Relaxed structures: SnBr2I2

Hydrostatic pressure was applied to SnBr2I2. The atoms and the lattice relaxed at each pressure.

SnBr2I2 (C2/c), relaxed in rVV10 (our DFT code):
{"group": "C2/c", "cell": {"a": 13.288, "b": 5.875, "c": 11.264, "beta": 116.25}, "sites": [["Br", "8f", 0.1235, 0.4933, 0.9423], ["I", "8f", 0.1391, 0.0058, 0.6877], ["Sn", "4e", 0, 0.2564, 0.25]]}

SnBr2I2 (C2/c), relaxed in PBEsol+D3(BJ) (VASP):
{"group": "C2/c", "cell": {"a": 12.879, "b": 5.698, "c": 10.919, "beta": 116.26}, "sites": [["Br", "8f", 0.1252, 0.4913, 0.9444], ["I", "8f", 0.14, 0.0093, 0.6868], ["Sn", "4e", 0, 0.2562, 0.25]]}

SnBr2I2 (C2/c), relaxed in HSE06+D3(BJ) (our DFT code):
{"group": "C2/c", "cell": {"a": 13.197, "b": 5.843, "c": 11.277, "beta": 116.39}, "sites": [["Br", "8f", 0.1208, 0.4989, 0.9373], ["I", "8f", 0.1359, 0, 0.1883], ["Sn", "4e", 0, 0.2556, 0.25]]}

SnBr2I2 (C2/c), relaxed in LDA (CP2K):
{"group": "C2/c", "cell": {"a": 12.981, "b": 5.746, "c": 11.015, "beta": 116.05}, "sites": [["Br", "8f", 0.1225, 0.4958, 0.9416], ["I", "8f", 0.1392, 0.0055, 0.6879], ["Sn", "4e", 0, 0.2557, 0.25]]}

SnBr2I2 (C2/c), at 1.5 GPa, relaxed in rVV10 (our DFT code):
{"group": "C2/c", "cell": {"a": 12.928, "b": 5.644, "c": 10.949, "beta": 116.41}, "sites": [["Br", "8f", 0.1285, 0.4847, 0.948], ["I", "8f", 0.1395, 0.0201, 0.6843], ["Sn", "4e", 0, 0.2569, 0.25]]}

SnBr2I2 (C2/c), at 1.5 GPa, relaxed in PBEsol+D3(BJ) (VASP):
{"group": "C2/c", "cell": {"a": 12.524, "b": 5.472, "c": 10.636, "beta": 116.51}, "sites": [["Br", "8f", 0.1304, 0.4824, 0.9505], ["I", "8f", 0.1402, 0.0248, 0.6834], ["Sn", "4e", 0, 0.2573, 0.25]]}

SnBr2I2 (C2/c), at 1.5 GPa, relaxed in HSE06+D3(BJ) (our DFT code):
{"group": "C2/c", "cell": {"a": 12.769, "b": 5.589, "c": 10.846, "beta": 116.39}, "sites": [["Br", "8f", 0.1262, 0.4889, 0.944], ["I", "8f", 0.1377, 0.0141, 0.6848], ["Sn", "4e", 0, 0.2562, 0.25]]}

SnBr2I2 (C2/c), at 1.5 GPa, relaxed in LDA (CP2K):
{"group": "C2/c", "cell": {"a": 12.644, "b": 5.503, "c": 10.722, "beta": 116.39}, "sites": [["Br", "8f", 0.1281, 0.4859, 0.9476], ["I", "8f", 0.1393, 0.0201, 0.6843], ["Sn", "4e", 0, 0.2567, 0.25]]}

SnBr2I2 (C2/c), at 3 GPa, relaxed in r2SCAN+D3(BJ) (our DFT code):
{"group": "C2/c", "cell": {"a": 12.643, "b": 5.538, "c": 10.753, "beta": 116.37}, "sites": [["Br", "8f", 0.1283, 0.4855, 0.9467], ["I", "8f", 0.1383, 0.0197, 0.6838], ["Sn", "4e", 0, 0.2574, 0.25]]}

SnBr2I2 (C2/c), at 3 GPa, relaxed in rVV10 (our DFT code):
{"group": "C2/c", "cell": {"a": 12.677, "b": 5.504, "c": 10.786, "beta": 116.59}, "sites": [["Br", "8f", 0.1318, 0.4796, 0.9518], ["I", "8f", 0.1394, 0.0297, 0.6823], ["Sn", "4e", 0, 0.258, 0.25]]}

SnBr2I2 (C2/c), at 3 GPa, relaxed in PBEsol+D3(BJ) (VASP):
{"group": "C2/c", "cell": {"a": 12.279, "b": 5.34, "c": 10.492, "beta": 116.74}, "sites": [["Br", "8f", 0.1339, 0.4774, 0.9546], ["I", "8f", 0.1398, 0.0352, 0.6815], ["Sn", "4e", 0, 0.2589, 0.25]]}

SnBr2I2 (C2/c), at 3 GPa, relaxed in HSE06+D3(BJ) (our DFT code):
{"group": "C2/c", "cell": {"a": 12.496, "b": 5.445, "c": 10.63, "beta": 116.48}, "sites": [["Br", "8f", 0.1295, 0.4831, 0.9481], ["I", "8f", 0.1383, 0.0235, 0.6828], ["Sn", "4e", 0, 0.2571, 0.25]]}

SnBr2I2 (C2/c), at 3 GPa, relaxed in LDA (CP2K):
{"group": "C2/c", "cell": {"a": 12.413, "b": 5.364, "c": 10.573, "beta": 116.64}, "sites": [["Br", "8f", 0.1316, 0.4805, 0.9513], ["I", "8f", 0.1391, 0.0296, 0.6822], ["Sn", "4e", 0, 0.2579, 0.25]]}

SnBr2I2 (C2/c), at 4.5 GPa, relaxed in r2SCAN+D3(BJ) (our DFT code):
{"group": "C2/c", "cell": {"a": 12.43, "b": 5.427, "c": 10.605, "beta": 116.47}, "sites": [["Br", "8f", 0.1308, 0.4812, 0.9498], ["I", "8f", 0.1384, 0.0271, 0.6823], ["Sn", "4e", 0, 0.2585, 0.25]]}

SnBr2I2 (C2/c), at 4.5 GPa, relaxed in rVV10 (our DFT code):
{"group": "C2/c", "cell": {"a": 12.477, "b": 5.407, "c": 10.663, "beta": 116.7}, "sites": [["Br", "8f", 0.1342, 0.4761, 0.9547], ["I", "8f", 0.1391, 0.037, 0.6808], ["Sn", "4e", 0, 0.2592, 0.25]]}

SnBr2I2 (C2/c), at 4.5 GPa, relaxed in PBEsol+D3(BJ) (VASP):
{"group": "C2/c", "cell": {"a": 12.077, "b": 5.252, "c": 10.377, "beta": 116.82}, "sites": [["Br", "8f", 0.1364, 0.474, 0.9579], ["I", "8f", 0.1394, 0.0429, 0.6802], ["Sn", "4e", 0, 0.2611, 0.25]]}

SnBr2I2 (C2/c), at 4.5 GPa, relaxed in HSE06+D3(BJ) (our DFT code):
{"group": "C2/c", "cell": {"a": 12.286, "b": 5.344, "c": 10.483, "beta": 116.54}, "sites": [["Br", "8f", 0.1318, 0.4789, 0.9511], ["I", "8f", 0.1385, 0.0307, 0.6813], ["Sn", "4e", 0, 0.2582, 0.25]]}

SnBr2I2 (C2/c), at 4.5 GPa, relaxed in LDA (CP2K):
{"group": "C2/c", "cell": {"a": 12.231, "b": 5.266, "c": 10.464, "beta": 116.8}, "sites": [["Br", "8f", 0.1341, 0.4768, 0.9543], ["I", "8f", 0.1387, 0.037, 0.6807], ["Sn", "4e", 0, 0.2591, 0.25]]}
